Relaxed structures: amorphous SiO2/HfO2 with an oxide layer of 50% V and 50% Yb

Each slab has the added oxide between SiO2 below and HfO2 above. Learned potentials melted, quenched and relaxed it. DFT then relaxed only its middle, for up to 12 steps.

A slab (Hf24O112Si24V4Yb4), relaxed in r2SCAN:
168
Lattice="10.5 0 0 0 10.5 0 0 0 29" pbc="T T F"
O 8.124 0.929 5.009
O 9.106 3.44 5.209
O 7.974 6.078 5.153
O 7.489 8.835 5.226
O 5.513 0.102 5.322
O 0.269 1.223 5.281
Si 9.298 1.867 5.647
Si 7.098 10.354 5.67
O 2.879 0.58 5.821
O 4.642 2.486 5.914
Si 8.251 4.642 5.931
O 5.643 7.14 5.946
Si 7.268 7.373 5.906
O 6.774 4.021 6.131
O 1.047 9.253 6.085
Si 1.318 0.357 6.201
Si 4.408 0.924 6.205
O 4.247 4.987 6.168
O 2.831 7.26 6.265
Si 5.257 3.793 6.6
Si 4.265 6.544 6.588
Si 1.547 7.996 6.992
O 7.22 0.104 7.282
O 9.171 1.807 7.267
O 9.016 5.047 7.321
O 0.276 7.023 7.274
O 8.074 7.434 7.34
O 1.049 0.831 7.738
O 4.71 0.629 7.795
Si 9.333 6.546 7.894
O 5.75 8.758 8.099
O 5.366 3.629 8.213
O 4.401 6.579 8.21
Si 6.03 10.327 8.336
Si 10.263 1.562 8.419
O 2.059 8.61 8.399
O 2.837 3.448 8.772
O 0.156 3.067 8.901
Si 5.168 7.66 9.111
Si 4.296 3.692 9.452
O 9.469 6.601 9.515
O 9.724 0.644 9.642
Si 1.533 3.249 9.697
O 6.409 0.168 9.854
Si 2.557 8.481 9.928
O 4.163 8.498 10.046
O 6.288 7.011 10.057
O 4.069 5.097 10.27
O 1.734 1.852 10.439
O 2.106 7.006 10.399
O 4.582 2.602 10.641
O 1.508 4.509 10.69
O 2.067 9.769 10.732
O 9.812 8.812 10.898
Si 2.676 5.609 10.98
Si 9.536 7.219 11.017
Si 9.65 10.418 11.093
Si 1.844 0.659 11.489
Si 6.657 10.468 11.451
Si 6.609 7.368 11.607
O 8.222 0.274 11.759
O 8.144 6.974 11.794
O 6.365 8.94 11.887
O 0.061 6.486 12.049
O 0.325 0.488 12.099
Si 4.474 1.995 12.164
O 5.709 0.96 12.287
O 3.066 1.164 12.438
O 2.968 5.635 12.554
O 5.727 6.485 12.643
O 3.261 8.232 12.735
O 4.508 3.167 13.305
O 0.646 4.123 13.373
Si 0.111 5.671 13.435
V 4.196 7.166 13.507
O 7.664 3.098 13.966
Yb 2.723 4.229 14.142
Yb 6.213 4.463 14.178
O 9.171 5.494 14.175
O 1.185 6.324 14.511
Yb 9.577 3.129 14.551
O 4.161 5.653 14.729
O 4.84 8.082 14.778
O 0.721 1.721 15.177
O 7.193 6.503 15.411
V 8.683 5.941 16.039
O 2.216 9.802 16.052
V 0.899 0.363 16.204
O 9.507 4.306 16.34
O 5.981 4.457 16.306
O 2.153 4.649 16.3
V 1.307 6.225 16.334
Yb 5.121 6.628 16.323
O 9.942 7.055 16.265
O 9.883 10.093 16.424
O 2.491 7.289 16.698
O 1.336 0.715 17.894
O 8.098 5.703 17.869
O 4.604 8.161 17.899
O 7.687 8.259 18.028
O 4.398 0.166 18.124
O 4.187 2.985 18.051
O 4.314 5.529 18.103
O 0.775 5.791 18.09
Hf 2.702 9.419 18.146
O 7.697 0.271 18.161
O 7.809 3.126 18.185
O 0.813 3.216 18.231
Hf 5.949 4.048 18.246
O 0.778 8.668 18.342
Hf 9.356 9.419 18.312
Hf 2.581 4.192 18.433
Hf 9.539 4.172 18.465
Hf 6.087 9.48 18.55
Hf 4.249 1.555 19.595
Hf 7.792 1.648 19.614
Hf 0.854 1.671 19.647
Hf 4.378 6.85 19.625
Hf 7.814 6.832 19.588
Hf 0.83 7.081 19.663
O 2.714 7.98 19.659
O 5.988 2.627 19.783
O 9.474 7.966 19.829
O 9.671 0.187 19.906
O 2.579 2.742 19.933
O 9.564 2.689 19.907
O 6.173 5.407 19.908
O 2.56 0.15 20
O 2.57 5.473 20.042
O 6.085 7.98 19.959
O 6.057 0.178 20.132
O 9.549 5.454 20.058
O 0.837 1.319 21.701
O 4.337 1.326 21.698
O 7.837 1.326 21.7
O 0.84 6.569 21.705
O 4.337 6.577 21.702
O 7.836 6.579 21.705
O 0.839 4.043 21.895
O 4.338 4.051 21.898
O 7.841 4.053 21.893
O 0.837 9.293 21.886
O 4.338 9.3 21.9
O 7.836 9.3 21.898
Hf 2.587 5.165 22.187
Hf 6.089 5.169 22.183
Hf 9.591 5.167 22.186
Hf 2.586 10.413 22.179
Hf 6.087 10.417 22.185
Hf 9.588 10.415 22.18
Hf 0.837 2.576 23.286
Hf 4.336 2.578 23.283
Hf 7.838 2.582 23.282
Hf 0.837 7.83 23.284
Hf 4.337 7.828 23.289
Hf 7.837 7.832 23.289
O 2.586 1.283 23.651
O 6.084 1.288 23.654
O 9.586 1.286 23.653
O 2.585 3.725 23.715
O 6.09 3.729 23.708
O 9.588 3.728 23.712
O 2.59 6.536 23.659
O 6.085 6.538 23.657
O 9.588 6.538 23.658
O 2.582 8.978 23.71
O 6.088 8.98 23.717
O 9.591 8.98 23.709

A slab (Hf24O112Si24V4Yb4), relaxed in r2SCAN:
168
Lattice="10.5 0 0 0 10.5 0 0 0 30" pbc="T T F"
O 7.371 4.934 5.514
O 4.651 5.591 5.486
O 2.756 3.813 5.722
O 6.246 7.569 5.701
O 1.428 1.684 5.761
O 9.384 2.866 5.756
O 9.777 0.232 6.026
Si 6.162 5.963 6.003
O 4.251 1.66 6.188
Si 10.389 1.69 6.329
Si 8.045 3.649 6.342
Si 3.29 5.213 6.305
O 2.093 6.323 6.317
O 6.211 10.37 6.327
Si 2.782 2.344 6.41
O 6.855 2.518 6.366
O 8.3 8.687 6.474
Si 6.706 8.83 6.647
O 0.492 8.458 6.664
Si 5.757 1.38 6.801
Si 9.676 9.382 6.909
Si 1.117 7.121 7.356
O 6.214 5.723 7.608
O 8.59 4.231 7.782
O 3.717 4.89 7.835
O 10.267 6.33 7.841
O 10.495 1.789 7.961
O 2.528 2.356 8.029
O 6.161 8.542 8.143
O 5.701 1.542 8.414
O 9.468 9.701 8.48
O 0.676 4.146 8.646
Si 9.78 4.975 8.608
Si 5.046 5.304 8.64
O 2.06 7.514 8.627
Si 1.121 2.605 8.803
O 3.964 9.124 9.437
O 5.502 4.01 9.493
O 4.807 6.623 9.532
Si 5.284 8.179 9.452
Si 6.113 2.501 9.69
Si 2.452 8.606 9.745
O 1.356 9.808 9.661
O 7.691 2.508 9.934
Si 10.264 9.453 9.853
O 9.325 5.102 10.168
O 10.118 7.935 10.284
O 0.897 2.229 10.351
O 6.097 8.347 10.851
O 9.622 10.46 10.988
O 5.451 1.967 11.102
Yb 9.125 3.189 11.166
O 2.508 7.912 11.198
Yb 9.633 6.732 11.829
Si 1.429 2.027 11.889
O 2.162 0.612 12.044
O 2.524 3.283 12.076
O 7.346 0.478 12.167
Si 6.713 7.849 12.247
O 8.216 8.545 12.248
O 7.296 6.286 12.256
Si 8.699 10.116 12.264
Si 5.879 1.147 12.421
O 0.401 4.934 12.372
O 4.694 0.081 12.693
O 0.066 2.299 12.719
Si 2.099 7.761 12.756
O 8.043 3.877 12.858
V 1.918 4.665 13.013
O 0.544 7.687 13.007
Si 3.163 0.042 13.214
O 2.725 6.229 13.154
Si 7.568 5.269 13.566
O 5.85 8.073 13.56
O 2.811 8.992 13.559
O 9.52 10.321 13.64
O 6.099 1.958 13.814
O 8.992 5.637 14.287
O 2.923 1.092 14.416
O 1.598 3.868 14.493
Yb 9.773 3.491 14.572
O 6.474 5.601 14.711
O 8.442 8.032 15.127
Si 6.895 1.654 15.211
V 8.94 9.647 15.209
O 7.422 0.104 15.354
Hf 5.708 7.353 15.432
O 8.063 2.681 15.49
Hf 2.308 2.317 15.845
O 4.796 9.271 15.989
O 4.058 6.448 16.063
O 5.646 1.611 16.325
O 10.074 4.635 16.298
Hf 8.843 6.233 16.436
O 10.049 9.854 16.396
O 0.528 2.337 16.547
O 3.325 3.866 16.454
V 4.68 0.24 16.81
O 3.123 0.832 17.038
O 6.907 7.45 17.027
O 10.137 7.293 17.162
V 3.405 5.398 17.3
Hf 10.397 3.654 18.049
O 2.585 6.76 18.245
O 8.784 4.985 18.315
O 4.736 5.071 18.269
O 1.61 4.5 18.379
O 8.382 10.14 18.497
O 5.126 10.213 18.462
Yb 10.221 8.76 18.633
Hf 6.895 8.756 18.746
O 1.724 9.659 18.789
Hf 3.373 8.46 19.237
O 5.261 7.657 19.27
O 10.331 1.879 19.37
O 8.237 7.646 19.486
O 3.312 1.75 19.824
O 0.145 7.044 19.924
O 6.853 1.876 19.952
Hf 1.609 0.717 20.061
Hf 8.579 0.835 20.067
Hf 1.661 5.762 20.056
Hf 8.823 5.864 20.104
Hf 5.113 0.954 20.205
Hf 4.994 5.832 20.176
O 10.406 4.572 20.532
O 6.85 5.115 20.541
O 3.417 4.656 20.623
O 3.162 7.171 20.622
O 3.468 9.901 20.641
O 6.758 9.865 20.556
O 10.287 10.074 20.582
O 1.61 0.601 22.217
O 5.105 0.599 22.211
O 8.614 0.603 22.209
O 1.611 5.849 22.213
O 5.108 5.85 22.213
O 8.611 5.853 22.21
O 1.609 3.328 22.407
O 5.106 3.329 22.402
O 8.607 3.331 22.403
O 1.611 8.576 22.405
O 5.107 8.579 22.409
O 8.61 8.582 22.405
Hf 3.357 4.448 22.698
Hf 6.857 4.448 22.696
Hf 10.358 4.447 22.696
Hf 3.358 9.697 22.702
Hf 6.858 9.696 22.696
Hf 10.362 9.698 22.698
Hf 1.608 1.863 23.798
Hf 5.106 1.862 23.792
Hf 8.608 1.861 23.791
Hf 1.609 7.112 23.796
Hf 5.108 7.111 23.797
Hf 8.61 7.114 23.793
O 3.359 0.574 24.171
O 6.859 0.572 24.162
O 10.358 0.573 24.168
O 3.358 3.015 24.224
O 6.855 3.012 24.218
O 10.356 3.014 24.222
O 3.358 5.823 24.168
O 6.86 5.823 24.165
O 10.359 5.824 24.165
O 3.357 8.264 24.229
O 6.859 8.264 24.222
O 10.359 8.266 24.222

A slab (Hf24O112Si24V4Yb4), relaxed in r2SCAN:
168
Lattice="10.5 0 0 0 10.5 0 0 0 30" pbc="T T F"
O 0.847 8.879 5.378
O 0.932 1.259 5.594
O 0.265 6.257 5.705
O 2.784 7.264 5.721
Si 1.23 7.497 6.149
Si 0.783 10.255 6.23
O 1.045 3.868 6.299
O 5.348 8.243 6.331
O 8.918 4.305 6.368
O 4.71 5.647 6.458
Si 10.377 4.962 6.612
Si 4.135 7.156 6.578
Si 1.398 2.364 6.723
O 9.794 10.191 6.826
O 8.168 1.87 6.949
O 2.973 2.084 7.025
O 4.761 0.127 7.115
O 6.418 3.913 7.146
O 2.071 10.156 7.248
Si 7.937 3.423 7.322
O 7.31 9.97 7.331
Si 5.804 9.42 7.399
Si 8.584 0.428 7.573
Si 3.33 0.616 7.654
Si 5.347 4.935 7.774
O 1.03 7.616 7.778
O 0.608 2.029 8.104
O 3.703 7.353 8.136
O 10.328 5.417 8.175
O 4.253 4.157 8.683
O 5.888 6.121 8.796
O 8.192 3.64 8.896
Si 0.256 6.779 8.943
O 5.713 8.797 8.903
O 9.165 0.664 9.095
Si 4.938 7.411 9.193
O 3.46 0.611 9.262
Si 0.044 1.443 9.511
O 9.366 7.412 9.482
O 1.215 0.578 10.216
Si 4.261 3.844 10.268
O 1.164 6.479 10.262
Si 7.56 3.876 10.378
O 10.314 2.618 10.62
O 5.882 3.74 10.62
O 7.898 5.446 10.638
Si 2.757 1.016 10.661
O 3.488 2.507 10.746
O 4.393 7.783 10.722
Si 8.614 6.867 10.82
O 3.673 5.077 11.069
O 7.601 8.02 11.262
O 7.893 2.935 11.625
O 3.423 10.398 11.697
Si 0.74 6.093 11.796
Si 4.302 9.006 11.867
O 0.876 4.501 12.046
O 9.736 6.658 11.991
Si 0.445 2.951 12.08
O 5.778 9.541 12.244
O 1.691 1.887 12.331
Si 7.274 8.994 12.507
O 8.267 10.255 12.657
Yb 3.821 5.983 12.844
O 1.128 9.608 12.78
O 5.958 5.971 12.925
O 1.692 6.737 12.941
Yb 6.427 3.654 13.002
O 3.666 8.167 13.098
O 10.012 2.748 13.414
O 7.986 4.886 13.597
V 1.747 8.511 13.824
Hf 8.823 1.107 13.93
O 4.318 4.119 13.917
O 7.388 8.107 13.883
Hf 1.953 0.879 14.086
V 7.12 6.357 14.195
O 7.436 2.407 14.498
O 0.163 0.611 14.812
O 2.648 9.676 14.801
O 0.424 8.268 14.951
O 2.878 2.274 15.095
Yb 9.22 4.189 15.145
Si 3.869 3.528 15.363
O 0.724 4.891 15.424
O 8.635 6.227 15.504
O 6.166 6.055 15.555
O 8.384 0.214 15.689
Hf 9.928 9.539 16.149
O 5.195 3.22 16.263
O 5.542 0.135 16.401
O 3.205 4.676 16.385
Yb 6.845 1.75 16.627
V 1.468 5.096 16.911
O 8.404 3.537 17.021
Hf 7.588 6.618 17.122
O 6.215 8.034 17.2
O 9.072 8.181 17.427
O 1.065 6.669 17.475
Si 5.786 9.603 17.571
O 0.533 10.265 17.58
O 0.625 4.053 17.959
Hf 4.754 3.957 18.234
O 3.219 2.817 18.416
O 6.213 5.65 18.403
O 7.105 10.077 18.436
O 5.979 2.355 18.523
O 4.545 9.156 18.543
O 8.951 5.918 18.597
O 3.571 5.763 18.802
O 9.606 1.657 18.927
Hf 9.317 3.59 18.866
Si 0.172 0.437 19.03
Hf 5.005 7.302 19.016
Hf 10.31 7.507 18.961
O 9.867 9.638 19.7
O 1.412 0.945 19.908
O 7.433 3.845 19.966
O 1.406 6.943 20.091
O 6.761 7.606 20.075
Hf 2.902 2.236 20.232
Hf 7.85 9.388 20.175
Hf 7.872 5.772 20.368
V 2.688 5.878 20.42
Hf 6.246 2.225 20.485
O 4.675 3.764 20.534
O 2.091 4.296 20.479
O 4.457 1.064 20.688
O 9.628 4.473 20.671
O 9.238 7.445 20.663
O 7.282 0.596 20.815
O 4.103 7.202 20.764
O 2.983 2.358 22.357
O 8.23 2.356 22.354
O 2.978 5.849 22.359
O 8.227 5.849 22.361
O 2.981 9.348 22.36
O 8.23 9.346 22.359
O 5.507 2.351 22.549
O 0.256 2.352 22.554
O 5.504 5.85 22.556
O 0.253 5.851 22.562
O 0.256 9.349 22.557
O 5.505 9.35 22.554
Hf 4.394 0.601 22.843
Hf 9.644 0.601 22.841
Hf 4.39 4.1 22.842
Hf 9.64 4.1 22.846
Hf 4.391 7.598 22.843
Hf 9.641 7.6 22.849
Hf 1.728 2.351 23.941
Hf 6.978 2.351 23.938
Hf 1.727 5.849 23.946
Hf 6.976 5.849 23.944
Hf 1.726 9.349 23.944
Hf 6.976 9.349 23.942
O 3.021 0.603 24.313
O 8.269 0.603 24.308
O 3.019 4.1 24.316
O 8.269 4.099 24.318
O 3.018 7.599 24.314
O 8.268 7.6 24.319
O 0.581 0.601 24.367
O 5.83 0.602 24.367
O 0.578 4.099 24.373
O 5.828 4.099 24.367
O 0.578 7.602 24.377
O 5.828 7.601 24.37
